Relaxed structures from a DFT study of MgCp2 adsorbed on a free monolayer of MoS2, with one top S in 16 missing

They can include metastable forms and reference structures, such as a clean host or a free molecule. Learned potentials proposed many of the starting structures, and made any amorphous part.

A slab (C10H10MgMo16S31), relaxed in r2SCAN+rVV10 with the first atom held:
68
Lattice="12.6927 0 0 -6.3464 10.9922 0 0 0 24" pbc="T T F"
S 1.587 0.916 5.052
S 6.326 9.172 4.999
S 4.746 0.933 5.108
S 7.91 0.932 5.108
S 11.07 0.913 5.054
S -0.018 3.677 5.08
S 3.166 3.673 5.098
S 6.327 3.673 5.109
S 9.489 3.672 5.096
S -1.607 6.427 5.081
S 1.571 6.427 5.082
S 4.763 6.419 5.057
S 7.891 6.419 5.055
S -3.196 9.195 5.052
S -0.018 9.185 5.096
S 3.16 9.195 5.055
Mo -0.019 1.814 6.608
Mo 3.149 1.835 6.65
Mo -1.611 4.592 6.637
Mo 1.573 4.591 6.639
Mo -0.018 7.347 6.639
Mo -3.22 7.357 6.61
Mo 3.183 7.357 6.613
Mo 6.327 7.397 6.571
Mo -4.826 10.063 6.563
Mo -1.617 10.09 6.649
Mo 1.58 10.09 6.65
Mo 4.79 10.062 6.569
Mo 6.328 1.846 6.668
Mo 9.507 1.835 6.65
Mo 4.747 4.604 6.653
Mo 7.907 4.604 6.651
S 1.518 0.852 8.158
S 4.73 0.922 8.215
S 7.927 0.922 8.216
S 11.136 0.856 8.167
S -0.02 3.656 8.173
S 3.149 3.679 8.207
S 6.328 3.691 8.217
S 9.505 3.68 8.203
S -1.626 6.437 8.177
S 1.588 6.437 8.179
S 4.783 6.504 8.17
S 7.873 6.503 8.166
S -3.281 9.171 8.164
S -0.019 9.169 8.203
S 3.242 9.17 8.165
H 6.46 9.308 9.492
C 6.367 9.162 10.557
H 3.007 1.337 10.747
H 0.564 2.474 10.727
H 4.363 10.037 11.006
H -4.423 8.121 11.086
C 7.322 8.534 11.399
C 5.259 9.544 11.357
C 2.331 1.41 11.587
C 1.045 2.011 11.577
Mg -5.579 10.751 12.078
C 6.802 8.528 12.718
C 5.529 9.151 12.691
C 2.589 0.95 12.903
C 0.511 1.923 12.887
H 3.491 0.459 13.237
H -0.45 2.3 13.206
H 4.874 9.293 13.539
H 7.286 8.111 13.588
C 1.465 1.268 13.706
H 1.357 1.056 14.76

A slab (C10H10MgMo16S31), relaxed in r2SCAN+rVV10 with the first atom held:
68
Lattice="12.6927 0 0 -6.3464 10.9922 0 0 0 24" pbc="T T F"
S 1.587 0.916 5.052
S 6.332 9.175 5.004
S 4.751 0.934 5.105
S 7.918 0.933 5.108
S 11.076 0.915 5.057
S -0.013 3.68 5.084
S 3.17 3.677 5.098
S 6.333 3.677 5.107
S 9.498 3.674 5.098
S -1.599 6.429 5.084
S 1.577 6.43 5.087
S 4.769 6.423 5.06
S 7.897 6.422 5.057
S -3.191 9.198 5.054
S -0.011 9.187 5.099
S 3.167 9.197 5.06
Mo -0.014 1.817 6.611
Mo 3.154 1.837 6.648
Mo -1.604 4.593 6.641
Mo 1.579 4.594 6.642
Mo -0.012 7.35 6.643
Mo -3.213 7.36 6.612
Mo 3.189 7.361 6.618
Mo 6.334 7.4 6.574
Mo -4.82 10.065 6.568
Mo -1.612 10.093 6.649
Mo 4.795 10.064 6.574
Mo 6.335 1.849 6.664
Mo 9.512 1.837 6.652
Mo 4.755 4.607 6.653
Mo 7.914 4.606 6.651
Mo 1.587 10.093 6.654
S 1.526 0.857 8.164
S 4.738 0.927 8.209
S 7.93 0.927 8.216
S 11.14 0.86 8.168
S -0.013 3.656 8.18
S 3.157 3.68 8.205
S 6.334 3.692 8.216
S 9.51 3.682 8.205
S -1.62 6.44 8.181
S 1.594 6.439 8.183
S 4.79 6.506 8.172
S 7.881 6.504 8.166
S -3.275 9.173 8.166
S -0.014 9.173 8.206
S 3.249 9.174 8.173
H 6.573 9.377 9.589
H 3.134 1.562 10.679
C 6.512 9.296 10.665
H -1.847 10.229 10.704
H 7.591 7.386 11.082
H 11.685 0.114 11.235
C 3.275 0.914 11.531
C 7.045 8.242 11.452
C 5.856 10.206 11.534
C -2.352 10.682 11.545
Mg -4.57 10.208 12.08
C 2.806 1.159 12.847
C 6.714 8.5 12.806
C 5.981 9.712 12.857
C -2.378 10.174 12.868
H 2.236 2.019 13.165
H -1.907 9.262 13.206
C 3.236 0.09 13.672
H 6.972 7.878 13.651
H 5.581 10.175 13.747
H -3.3 10.982 14.731

A slab (C10H10MgMo16S31), relaxed in r2SCAN+rVV10 with the first atom held:
68
Lattice="12.6927 0 0 -6.3464 10.9922 0 0 0 24" pbc="T T F"
S 1.587 0.916 5.052
S 11.073 0.92 5.048
S 4.767 6.423 5.049
S 3.161 9.2 5.046
S 6.332 9.177 4.996
S 4.746 0.935 5.103
S 7.912 0.936 5.101
S -0.018 3.681 5.079
S 3.166 3.675 5.092
S 6.331 3.678 5.102
S 9.493 3.679 5.093
S -1.606 6.432 5.081
S 1.569 6.43 5.077
S 7.895 6.425 5.053
S -3.196 9.2 5.054
S -0.018 9.189 5.094
Mo -0.017 1.818 6.606
Mo 3.151 1.839 6.646
Mo 9.509 1.839 6.644
Mo -1.608 4.596 6.637
Mo 1.575 4.595 6.635
Mo 4.75 4.607 6.644
Mo 7.909 4.609 6.647
Mo -3.218 7.363 6.611
Mo -0.017 7.351 6.636
Mo 3.184 7.361 6.602
Mo 6.329 7.401 6.566
Mo -4.824 10.065 6.568
Mo -1.616 10.095 6.648
Mo 1.583 10.095 6.645
Mo 4.791 10.067 6.56
Mo 6.329 1.85 6.661
S 1.524 0.86 8.161
S 4.732 0.928 8.212
S 7.927 0.93 8.207
S 11.136 0.859 8.16
S -0.016 3.657 8.175
S 3.153 3.684 8.198
S 6.329 3.694 8.211
S 9.506 3.683 8.2
S -1.623 6.442 8.177
S 1.592 6.442 8.173
S 4.781 6.505 8.158
S 7.873 6.509 8.165
S -3.279 9.175 8.167
S -0.015 9.174 8.201
S 3.249 9.172 8.155
H 6.093 9.324 9.538
C 6.202 9.248 10.61
H 1.903 10.144 10.571
H 9.529 1.492 10.94
H 0.879 0.166 11.145
H 5.317 7.248 11.061
C 5.795 8.151 11.414
C -5.889 10.214 11.458
C 2.356 10.483 11.491
C 9.372 0.727 11.687
Mg 4.566 10.014 12.073
C 2.342 9.789 12.726
C 6.149 8.439 12.756
C 6.771 9.712 12.783
H 1.891 8.824 12.905
C 9.769 0.795 13.047
H 10.292 1.617 13.515
H 5.98 7.796 13.607
H -5.533 10.21 13.659
C 2.999 10.596 13.689
H 3.145 10.35 14.73

A slab (C10H10MgMo16S31), relaxed in r2SCAN+rVV10 with the first atom held:
68
Lattice="12.6927 0 0 -6.3464 10.9922 0 0 0 24" pbc="T T F"
S 1.587 0.916 5.052
S 4.763 6.419 5.048
S 7.896 6.419 5.049
S 6.329 9.176 4.995
S 4.749 0.932 5.104
S 7.914 0.932 5.106
S 11.073 0.914 5.053
S -0.017 3.676 5.079
S 3.166 3.672 5.092
S 6.331 3.672 5.103
S 9.494 3.671 5.094
S -1.605 6.427 5.079
S 1.571 6.427 5.078
S -3.195 9.196 5.05
S -0.015 9.186 5.094
S 3.162 9.198 5.053
Mo -0.017 1.814 6.609
Mo 3.152 1.835 6.646
Mo 9.51 1.834 6.649
Mo -1.608 4.591 6.636
Mo 1.574 4.591 6.635
Mo 4.75 4.604 6.644
Mo 7.91 4.604 6.646
Mo -0.017 7.348 6.636
Mo -3.218 7.358 6.608
Mo 3.183 7.359 6.607
Mo 6.33 7.397 6.56
Mo -4.825 10.063 6.562
Mo -1.615 10.091 6.647
Mo 1.583 10.09 6.649
Mo 4.791 10.062 6.568
Mo 6.331 1.845 6.665
S 1.524 0.856 8.159
S 4.732 0.923 8.212
S 7.929 0.923 8.214
S 11.138 0.854 8.166
S -0.016 3.655 8.176
S 3.153 3.681 8.199
S 6.33 3.692 8.211
S 9.507 3.681 8.201
S -1.622 6.438 8.173
S 1.59 6.438 8.175
S 4.784 6.503 8.156
S 7.872 6.505 8.16
S -3.28 9.172 8.161
S -0.017 9.169 8.201
S 3.246 9.169 8.165
H 6.53 9.005 9.51
C 6.407 9.071 10.581
H -3.301 5.823 10.716
H -1.967 8.162 10.748
H 1.069 0.008 11.08
H 5.25 7.225 11.068
C 5.728 8.133 11.403
C -5.821 10.126 11.409
C -3.194 6.483 11.565
C -2.49 7.716 11.582
Mg 7.963 8.171 12.053
C 5.772 8.611 12.737
C 6.478 9.841 12.741
C 8.993 6.25 12.868
C -2.563 8.243 12.896
H 8.424 5.387 13.182
H -2.116 9.166 13.234
H 5.335 8.127 13.598
H -6.02 10.457 13.606
C -3.309 7.336 13.691
H -3.532 7.45 14.742
